Relaxed structures: Cmcm Al2TiO5(010) on P-4m2 InGaP2(100) [zincblende (110)]

2 cells of Al2TiO5(010) on 3 of InGaP2(100), with [100] along [011]; the film is strained by +1.8% and −3.1% in the plane and +1.0% along its normal. The learned potential PET-MAD placed the film on the substrate, for up to three pairs of terminations. DFT then relaxed up to 6 Å on each side of the interface, with the rest of the substrate held and the rest of the film rigid, and the same atoms of each slab alone.

The interface (32 Al, 18 Ga, 18 In, 80 O, 36 P and 16 Ti atoms), relaxed in r2SCAN+rVV10:
200
Lattice="3.9847 5.7092 0 -7.9693 5.7092 0 0 0 56" pbc="T T F"
P -1.998 3.951 7.113
P 1.987 3.951 7.113
P -1.998 9.66 7.113
In -3.991 5.305 7.679
In -0.006 5.305 7.679
In -3.991 11.014 7.679
Ga -1.99 2.845 9.223
Ga -5.975 8.554 9.223
Ga -1.99 8.554 9.223
P 0.001 1.534 9.252
P -3.984 7.243 9.252
P 0.001 7.243 9.252
P -1.993 4.134 11.252
P 1.992 4.134 11.252
In -3.984 5.697 11.284
In 0.001 5.697 11.284
P -1.993 9.843 11.252
In -3.984 11.406 11.284
P 0 1.548 13.253
Ga -1.992 2.855 13.253
Ga 1.992 2.855 13.253
P -3.985 7.257 13.253
P 0 7.257 13.253
Ga -1.992 8.564 13.253
In 0 0 15.245
P -1.992 4.161 15.245
P 1.992 4.161 15.245
In -3.985 5.709 15.245
In 0 5.709 15.245
P -1.992 9.87 15.245
P 0 1.548 17.238
Ga -1.992 2.855 17.238
Ga 1.992 2.855 17.238
P -3.985 7.257 17.238
P 0 7.257 17.238
Ga -1.992 8.564 17.238
In 0 0 19.23
P -1.992 4.161 19.23
P 1.992 4.161 19.23
In -3.985 5.709 19.23
In 0 5.709 19.23
P -1.992 9.87 19.23
P 0 1.548 21.223
Ga -1.992 2.855 21.223
Ga 1.992 2.855 21.223
P -3.985 7.257 21.223
P 0 7.257 21.223
Ga -1.992 8.564 21.223
In 0 0 23.215
P -1.992 4.161 23.215
P 1.992 4.161 23.215
In -3.985 5.709 23.215
In 0 5.709 23.215
P -1.992 9.87 23.215
Ga -1.969 8.512 25.119
P -0.007 1.58 25.222
Ga -2.028 2.845 25.203
P -0.007 7.194 25.25
Ga -5.957 8.566 25.203
P -3.967 7.234 25.257
P -5.933 4.275 26.956
P 1.983 4.224 27.161
In -7.949 5.697 27.177
P -2.019 4.055 27.26
In -3.905 5.737 27.332
In -0.089 5.675 27.311
Ga -2.065 8.483 28.652
Ga -2.072 2.48 29.061
Ga -5.777 8.594 29.059
P 0.185 1.564 29.167
P -0.283 7.227 29.281
P -3.875 7.26 29.375
O 0.28 0.911 30.716
O 2.463 3.665 30.782
O -1.935 2.758 30.919
O 0.209 4.954 30.852
Al -0.884 6.154 31.6
Al -6.445 5.761 31.793
Al -4.226 8.497 31.772
O -2.971 9.816 31.848
Al -3.157 3.532 31.983
Ti 1.337 4.497 32.103
O -2.315 5.152 32.067
Ti -0.814 1.821 32.2
O -5.241 6.992 32.166
O -0.271 7.761 32.234
O -4.593 4.501 32.681
O -2.899 7.565 32.744
O 2.202 6.037 32.949
O 0.378 3.069 32.995
O -0.165 5.562 33.342
O -7.303 6.323 33.308
O -5.127 9.223 33.312
O -2.196 2.854 33.431
Ti -3.721 6.037 33.447
Ti -1.743 8.855 33.451
Al 0.677 7.09 33.873
Al -6.17 7.748 33.856
Al -4.253 10.645 33.949
Al -1.262 4.319 33.95
O -2.632 5.28 34.736
O -4.842 6.758 34.735
O -0.692 8.062 34.747
O -2.806 9.714 34.699
O 1.306 2.397 35.572
O -0.8 3.953 35.612
O 3.281 5.224 35.614
O 1.191 6.787 35.581
Al -2.175 4.905 36.483
Al -5.297 7.137 36.483
Al -0.183 7.759 36.483
Al -3.304 9.992 36.483
Ti 0.249 3.168 36.897
Ti 2.241 6.022 36.897
O -3.28 3.553 36.962
O -6.183 5.633 36.962
O -1.288 6.408 36.962
O -4.19 8.488 36.962
O -3.735 6.02 37.392
O -1.743 8.875 37.392
O -0.749 1.742 37.68
O 1.243 4.596 37.68
O -1.201 4.206 38.113
O 0.791 7.06 38.113
O -6.27 7.837 38.111
O -4.278 10.692 38.111
Ti -4.732 4.592 38.175
Ti -2.739 7.446 38.175
Al -2.307 2.855 38.588
Al -0.315 5.71 38.588
Al -7.154 6.332 38.59
Al -5.162 9.187 38.59
O -3.66 3.855 39.477
O -5.801 5.335 39.477
O -1.668 6.71 39.477
O -3.809 8.19 39.477
O 0.325 0.998 40.306
O -1.819 2.479 40.304
O 2.317 3.852 40.306
O 0.173 5.334 40.304
Al -3.171 3.477 41.192
Al -6.293 5.71 41.192
Al -1.179 6.332 41.192
Al -4.301 8.564 41.192
Ti -0.747 1.741 41.606
Ti 1.245 4.595 41.606
O -2.284 4.981 41.671
O -5.186 7.06 41.672
O -0.292 7.835 41.671
O -3.194 9.915 41.672
O -4.731 4.593 42.101
O -2.739 7.447 42.101
O 0.247 3.169 42.389
O 2.24 6.023 42.389
O -2.198 2.778 42.822
O -0.205 5.633 42.822
O -7.266 6.41 42.821
O -5.274 9.265 42.821
Ti -3.735 6.019 42.884
Ti -1.743 8.874 42.884
Al -1.311 4.283 43.297
Al 0.682 7.137 43.297
Al -6.158 7.76 43.299
Al -4.166 10.614 43.299
O -2.692 5.257 44.158
O -4.778 6.784 44.159
O -0.7 8.111 44.158
O -2.786 9.639 44.159
O 1.339 2.375 45.049
O -0.838 3.955 45.045
O 3.331 5.23 45.049
O 1.154 6.81 45.045
Al -2.276 4.974 45.879
Al -5.193 7.067 45.88
Al -0.284 7.828 45.879
Al -3.201 9.922 45.88
Ti 0.248 3.168 46.294
O -3.232 3.518 46.319
O -6.232 5.67 46.329
Ti 2.241 6.022 46.294
O -1.24 6.373 46.319
O -4.24 8.524 46.329
O -3.735 6.022 46.878
O -1.742 8.876 46.878
O -0.755 1.746 47.075
O 1.237 4.6 47.075
O -1.124 4.148 47.683
O 0.869 7.003 47.683
O -6.357 7.902 47.697
O -4.365 10.757 47.697
Al -2.403 2.919 47.851
Ti -4.731 4.592 47.867
Al -0.41 5.774 47.851
Al -7.055 6.266 47.863
Ti -2.738 7.447 47.867
Al -5.062 9.121 47.863
O -3.575 3.747 48.892
O -5.88 5.44 48.899
O -1.583 6.602 48.892
O -3.888 8.294 48.899

The strained slab of Cmcm Al2TiO5(010) alone (32 Al, 80 O and 16 Ti atoms), relaxed in r2SCAN+rVV10:
128
Lattice="3.9847 5.7092 0 -7.9693 5.7092 0 0 0 32" pbc="T T F"
O 0.514 0.814 7.018
O -1.778 2.475 6.959
O 2.28 3.831 6.959
O -0.012 5.492 7.018
Ti -0.644 1.654 8.037
Al -2.924 3.291 7.981
Ti 1.146 4.652 8.037
Al -4.544 8.724 7.983
Al -6.303 5.703 8.096
Al -1.164 6.312 8.095
O -2.399 4.959 8.239
O -5.067 7.055 8.239
O -0.335 7.948 8.221
O -3.148 9.778 8.223
O -4.89 4.7 8.891
O -2.577 7.315 8.89
O 0.251 3.153 9.021
O 2.243 6.007 9.024
O -2.205 2.769 9.577
O -0.265 5.668 9.579
Ti -3.733 6.007 9.624
O -7.202 6.348 9.58
Ti -1.741 8.862 9.614
O -5.263 9.245 9.579
Al -1.226 4.199 10.033
Al 0.785 7.066 10.038
Al -6.242 7.815 10.034
Al -4.266 10.657 10.038
O -2.667 5.186 10.877
O -4.8 6.828 10.877
O -0.631 8.101 10.871
O -2.85 9.622 10.872
O 1.29 2.381 11.751
O -0.787 3.924 11.75
O 3.295 5.253 11.753
O 1.193 6.761 11.753
Al -2.172 4.89 12.621
Al -5.294 7.123 12.621
Al -0.18 7.745 12.621
Al -3.302 9.977 12.621
Ti 0.252 3.154 13.035
Ti 2.244 6.008 13.035
O -3.277 3.539 13.1
O -6.18 5.619 13.101
O -1.285 6.394 13.1
O -4.188 8.473 13.101
O -3.732 6.006 13.53
O -1.74 8.861 13.53
O -0.746 1.727 13.818
O 1.246 4.582 13.818
O -6.267 7.823 14.25
O -4.275 10.678 14.25
O -1.199 4.191 14.251
Ti -4.729 4.578 14.313
O 0.794 7.046 14.251
Ti -2.737 7.432 14.313
Al -2.304 2.841 14.726
Al -0.312 5.696 14.726
Al -7.152 6.318 14.728
Al -5.159 9.173 14.728
O -3.657 3.841 15.616
O -5.799 5.321 15.615
O -1.665 6.696 15.616
O -3.806 8.175 15.615
O 0.328 0.983 16.444
O -1.816 2.465 16.442
O 2.32 3.838 16.444
O 0.176 5.32 16.442
Al -3.168 3.463 17.33
Al -6.29 5.696 17.33
Al -1.176 6.318 17.33
Al -4.298 8.55 17.33
Ti -0.744 1.726 17.744
Ti 1.248 4.581 17.744
O -2.281 4.966 17.809
O -5.184 7.046 17.81
O -0.289 7.821 17.809
O -3.191 9.901 17.81
O -4.729 4.579 18.239
O -2.736 7.433 18.239
O 0.25 3.155 18.527
O 2.242 6.009 18.527
O -2.195 2.764 18.96
O -0.203 5.619 18.96
Ti -3.733 6.005 19.022
O -7.264 6.396 18.959
Ti -1.74 8.86 19.022
O -5.271 9.251 18.959
Al -1.308 4.269 19.436
Al 0.684 7.123 19.436
Al -6.155 7.745 19.437
Al -4.163 10.6 19.437
O -2.689 5.242 20.296
O -4.776 6.77 20.298
O -0.697 8.097 20.296
O -2.783 9.624 20.298
O 1.342 2.361 21.187
O -0.835 3.941 21.183
O 3.334 5.216 21.187
O 1.157 6.796 21.183
Al -2.274 4.959 22.017
Al -5.19 7.053 22.018
Al -0.281 7.814 22.017
Al -3.198 9.907 22.018
Ti 0.251 3.154 22.432
Ti 2.244 6.008 22.432
O -3.229 3.504 22.457
O -6.229 5.656 22.467
O -1.237 6.359 22.457
O -4.237 8.51 22.467
O -3.732 6.007 23.016
O -1.74 8.862 23.016
O -0.752 1.732 23.213
O 1.24 4.586 23.213
O -1.121 4.134 23.821
O 0.871 6.989 23.821
O -6.354 7.888 23.836
O -4.362 10.743 23.836
Al -2.4 2.905 23.989
Ti -4.728 4.578 24.006
Al -0.408 5.759 23.989
Al -7.052 6.252 24.001
Ti -2.736 7.433 24.006
Al -5.06 9.106 24.001
O -3.572 3.733 25.03
O -5.878 5.425 25.037
O -1.58 6.588 25.03
O -3.885 8.28 25.037
